Relaxed surfaces of NiPd2Te2 (Ibam)

Miller indices refer to the conventional cell with roughly a = 6.4 Å, b = 11.4 Å, c = 5.1 Å. A slab's termination, or an adsorbate's site, needn't be the most stable one. Unless it was free, the lattice is the bulk crystal's, which may come from another functional.

A (100) slab (6 Ni, 12 Pd and 12 Te atoms), relaxed in RPBE with the first 10 atoms held:
30
Lattice="5.1868 0 0 0 11.6889 0 0 0 23.098" pbc="T T F"
Ni 1.297 5.844 10.364
Ni 3.89 5.844 10.364
Pd 0 1.215 11.218
Pd 2.593 10.474 11.218
Te 0 4.15 11.792
Te 2.593 7.539 11.792
Te 2.593 1.695 12.16
Te 0 9.994 12.16
Pd 2.593 4.629 12.734
Pd 0 7.06 12.734
Ni 1.297 0 7.52
Ni 3.89 0 7.52
Pd 0 4.698 8.199
Pd 2.593 6.991 8.199
Te 0 1.85 8.503
Te 2.593 9.839 8.503
Te 2.593 4.259 8.744
Te 0 7.43 8.744
Pd 2.593 1.384 9.52
Pd 0 10.304 9.52
Ni 1.297 0 13.599
Ni 3.89 0 13.599
Pd 0 4.215 14.655
Pd 2.593 7.473 14.655
Pd 2.593 2.272 14.773
Pd 0 9.417 14.773
Te 0 1.493 15.329
Te 2.593 10.196 15.329
Te 2.593 4.782 15.559
Te 0 6.907 15.559

A (100) slab (6 Ni, 12 Pd and 12 Te atoms), relaxed in RPBE with the first 14 atoms held:
30
Lattice="5.1868 0 0 0 11.6889 0 0 0 23.098" pbc="T T F"
Ni 1.297 0 6.27
Ni 3.89 0 6.27
Pd 0 4.698 6.949
Pd 2.593 6.991 6.949
Te 0 1.85 7.253
Te 2.593 9.839 7.253
Te 2.593 4.259 7.494
Te 0 7.43 7.494
Pd 2.593 1.384 8.27
Pd 0 10.304 8.27
Ni 1.297 5.844 9.114
Ni 3.89 5.844 9.114
Pd 0 1.215 9.968
Pd 2.593 10.474 9.968
Te 0 4.222 10.629
Te 2.593 7.467 10.629
Te 2.593 1.665 10.855
Te 0 10.024 10.855
Pd 2.593 4.898 11.664
Pd 0 6.791 11.664
Ni 1.297 0 12.329
Ni 3.89 0 12.329
Pd 2.593 2.357 13.441
Pd 0 9.332 13.441
Pd 0 4.192 13.533
Pd 2.593 7.497 13.533
Te 0 1.494 14.055
Te 2.593 10.195 14.055
Te 2.593 4.779 14.45
Te 0 6.91 14.45

A (100) slab (6 Ni, 12 Pd and 12 Te atoms), relaxed in RPBE with the first 16 atoms held:
30
Lattice="5.1868 0 0 0 11.6889 0 0 0 23.098" pbc="T T F"
Te 2.593 4.782 6.289
Te 0 6.907 6.289
Te 0 1.493 6.519
Te 2.593 10.196 6.519
Pd 2.593 2.272 7.075
Pd 0 9.417 7.075
Pd 0 4.215 7.193
Pd 2.593 7.473 7.193
Ni 1.297 0 8.249
Ni 3.89 0 8.249
Pd 2.593 4.629 9.114
Pd 0 7.06 9.114
Te 2.593 1.695 9.688
Te 0 9.994 9.688
Te 0 4.15 10.056
Te 2.593 7.539 10.056
Pd 0 1.188 10.73
Pd 2.593 10.501 10.73
Ni 1.297 5.844 11.379
Ni 3.89 5.844 11.379
Pd 2.593 1.398 12.338
Pd 0 10.291 12.338
Te 2.593 4.267 13.029
Te 0 7.422 13.029
Te 0 1.877 13.39
Te 2.593 9.811 13.39
Pd 0 4.732 13.603
Pd 2.593 6.956 13.603
Ni 1.297 0 14.319
Ni 3.89 0 14.319

A (100) slab with H added as an adsorbate (1 H, 12 Ni, 24 Pd and 24 Te atoms), relaxed in RPBE with the first 32 atoms held:
61
Lattice="10.3737 0 0 0 11.6889 0 0 0 23.098" pbc="T T F"
Te 2.593 4.782 6.289
Te 7.78 4.782 6.289
Te 0 6.907 6.289
Te 5.187 6.907 6.289
Te 0 1.493 6.519
Te 5.187 1.493 6.519
Te 2.593 10.196 6.519
Te 7.78 10.196 6.519
Pd 2.593 2.272 7.075
Pd 7.78 2.272 7.075
Pd 0 9.417 7.075
Pd 5.187 9.417 7.075
Pd 0 4.215 7.193
Pd 5.187 4.215 7.193
Pd 2.593 7.473 7.193
Pd 7.78 7.473 7.193
Ni 1.297 0 8.249
Ni 3.89 0 8.249
Ni 6.484 0 8.249
Ni 9.077 0 8.249
Pd 2.593 4.629 9.114
Pd 7.78 4.629 9.114
Pd 0 7.06 9.114
Pd 5.187 7.06 9.114
Te 2.593 1.695 9.688
Te 7.78 1.695 9.688
Te 0 9.994 9.688
Te 5.187 9.994 9.688
Te 0 4.15 10.056
Te 5.187 4.15 10.056
Te 2.593 7.539 10.056
Te 7.78 7.539 10.056
Pd 0 1.199 10.711
Pd 5.187 1.175 10.745
Pd 2.597 10.51 10.727
Pd 7.777 10.51 10.727
Ni 1.296 5.847 11.375
Ni 3.891 5.846 11.378
Ni 6.483 5.846 11.378
Ni 9.078 5.847 11.375
Pd 0 10.311 12.313
Pd 5.187 10.275 12.347
Pd 2.554 1.395 12.354
Pd 7.819 1.395 12.354
Te 2.593 4.269 13.029
Te 7.781 4.269 13.029
Te 0 7.433 13.014
Te 5.187 7.43 13.029
Te 0 1.901 13.359
Te 5.187 1.881 13.4
Te 2.595 9.822 13.387
Te 7.779 9.822 13.387
Pd 0 4.737 13.592
Pd 5.187 4.735 13.596
Pd 2.59 6.959 13.593
Pd 7.784 6.959 13.593
Ni 3.857 0.021 14.301
Ni 6.517 0.021 14.301
Ni 1.273 0.009 14.366
Ni 9.101 0.009 14.366
H 0 11.294 15.271

A (100) slab with H added as an adsorbate (1 H, 12 Ni, 24 Pd and 24 Te atoms), relaxed in RPBE with the first 32 atoms held:
61
Lattice="10.3737 0 0 0 11.6889 0 0 0 23.098" pbc="T T F"
Te 2.593 4.782 6.289
Te 7.78 4.782 6.289
Te 0 6.907 6.289
Te 5.187 6.907 6.289
Te 0 1.493 6.519
Te 5.187 1.493 6.519
Te 2.593 10.196 6.519
Te 7.78 10.196 6.519
Pd 2.593 2.272 7.075
Pd 7.78 2.272 7.075
Pd 0 9.417 7.075
Pd 5.187 9.417 7.075
Pd 0 4.215 7.193
Pd 5.187 4.215 7.193
Pd 2.593 7.473 7.193
Pd 7.78 7.473 7.193
Ni 1.297 0 8.249
Ni 3.89 0 8.249
Ni 6.484 0 8.249
Ni 9.077 0 8.249
Pd 2.593 4.629 9.114
Pd 7.78 4.629 9.114
Pd 0 7.06 9.114
Pd 5.187 7.06 9.114
Te 2.593 1.695 9.688
Te 7.78 1.695 9.688
Te 0 9.994 9.688
Te 5.187 9.994 9.688
Te 0 4.15 10.056
Te 5.187 4.15 10.056
Te 2.593 7.539 10.056
Te 7.78 7.539 10.056
Pd 10.365 1.184 10.734
Pd 7.789 10.505 10.734
Pd 5.179 1.208 10.766
Pd 2.601 10.481 10.766
Ni 1.296 5.846 11.378
Ni 3.89 5.844 11.369
Ni 6.485 5.843 11.378
Ni 9.077 5.844 11.371
Pd 2.573 1.405 12.324
Pd 7.757 1.394 12.347
Pd 0.024 10.295 12.347
Pd 5.208 10.284 12.324
Te 2.601 4.263 13.017
Te 7.796 4.275 13.027
Te 5.179 7.426 13.017
Te 10.358 7.414 13.027
Te 0.018 1.872 13.401
Te 5.245 1.935 13.415
Te 2.535 9.754 13.415
Te 7.762 9.817 13.401
Pd 0.012 4.736 13.605
Pd 5.193 4.756 13.611
Pd 2.588 6.933 13.611
Pd 7.768 6.953 13.605
Ni 3.89 0 14.17
Ni 9.077 0 14.299
Ni 1.337 0.008 14.355
Ni 6.443 11.681 14.355
H 3.89 0 15.636

A (100) slab with O2H added as an adsorbate (1 H, 12 Ni, 2 O, 24 Pd and 24 Te atoms), relaxed in RPBE with the first 32 atoms held:
63
Lattice="10.3737 0 0 0 11.6889 0 0 0 23.098" pbc="T T F"
Te 2.593 4.782 6.289
Te 7.78 4.782 6.289
Te 0 6.907 6.289
Te 5.187 6.907 6.289
Te 0 1.493 6.519
Te 5.187 1.493 6.519
Te 2.593 10.196 6.519
Te 7.78 10.196 6.519
Pd 2.593 2.272 7.075
Pd 7.78 2.272 7.075
Pd 0 9.417 7.075
Pd 5.187 9.417 7.075
Pd 0 4.215 7.193
Pd 5.187 4.215 7.193
Pd 2.593 7.473 7.193
Pd 7.78 7.473 7.193
Ni 1.297 0 8.249
Ni 3.89 0 8.249
Ni 6.484 0 8.249
Ni 9.077 0 8.249
Pd 2.593 4.629 9.114
Pd 7.78 4.629 9.114
Pd 0 7.06 9.114
Pd 5.187 7.06 9.114
Te 2.593 1.695 9.688
Te 7.78 1.695 9.688
Te 0 9.994 9.688
Te 5.187 9.994 9.688
Te 0 4.15 10.056
Te 5.187 4.15 10.056
Te 2.593 7.539 10.056
Te 7.78 7.539 10.056
Pd 0 1.232 10.682
Pd 2.597 10.475 10.722
Pd 7.777 10.475 10.722
Pd 5.187 1.193 10.78
Ni 1.297 5.849 11.369
Ni 3.893 5.848 11.378
Ni 6.481 5.848 11.378
Ni 9.076 5.849 11.369
Pd 5.187 10.266 12.344
Pd 0 10.384 12.308
Pd 2.497 1.312 12.362
Pd 7.877 1.312 12.362
Te 2.593 4.274 13.028
Te 7.781 4.275 13.028
Te 0 7.427 13.007
Te 5.187 7.431 13.024
Te 0 1.918 13.329
Te 5.187 1.903 13.425
Te 2.597 9.825 13.374
Te 7.777 9.825 13.374
Pd 0 4.74 13.583
Pd 5.187 4.741 13.606
Pd 2.588 6.965 13.589
Pd 7.786 6.965 13.589
Ni 3.864 0.024 14.269
Ni 6.51 0.024 14.269
Ni 1.271 11.682 14.467
Ni 9.103 11.682 14.468
O 0 11.266 15.779
O 0 9.799 16.322
H 0.004 10.022 17.274

A (100) slab (12 Ni, 24 Pd and 24 Te atoms), relaxed in RPBE with the first 32 atoms held:
60
Lattice="10.3737 0 0 0 11.6889 0 0 0 23.098" pbc="T T F"
Te 2.593 4.782 6.289
Te 7.78 4.782 6.289
Te 0 6.907 6.289
Te 5.187 6.907 6.289
Te 0 1.493 6.519
Te 5.187 1.493 6.519
Te 2.593 10.196 6.519
Te 7.78 10.196 6.519
Pd 2.593 2.272 7.075
Pd 7.78 2.272 7.075
Pd 0 9.417 7.075
Pd 5.187 9.417 7.075
Pd 0 4.215 7.193
Pd 5.187 4.215 7.193
Pd 2.593 7.473 7.193
Pd 7.78 7.473 7.193
Ni 1.297 0 8.249
Ni 3.89 0 8.249
Ni 6.484 0 8.249
Ni 9.077 0 8.249
Pd 2.593 4.629 9.114
Pd 7.78 4.629 9.114
Pd 0 7.06 9.114
Pd 5.187 7.06 9.114
Te 2.593 1.695 9.688
Te 7.78 1.695 9.688
Te 0 9.994 9.688
Te 5.187 9.994 9.688
Te 0 4.15 10.056
Te 5.187 4.15 10.056
Te 2.593 7.539 10.056
Te 7.78 7.539 10.056
Pd 0 1.177 10.729
Pd 5.187 1.192 10.734
Pd 2.592 10.514 10.727
Pd 7.781 10.514 10.727
Ni 1.296 5.845 11.377
Ni 3.89 5.846 11.377
Ni 6.484 5.846 11.377
Ni 9.078 5.846 11.377
Pd 2.597 1.412 12.339
Pd 7.777 1.412 12.339
Pd 0 10.286 12.341
Pd 5.187 10.292 12.335
Te 2.593 4.266 13.025
Te 7.78 4.267 13.025
Te 0 7.428 13.026
Te 5.187 7.429 13.022
Te 0 1.878 13.385
Te 5.187 1.889 13.395
Te 2.595 9.815 13.383
Te 7.779 9.814 13.383
Pd 0 4.739 13.601
Pd 5.187 4.746 13.603
Pd 2.594 6.954 13.601
Pd 7.78 6.954 13.6
Ni 1.306 0.008 14.314
Ni 3.897 0 14.314
Ni 6.478 0 14.313
Ni 9.067 0.008 14.314
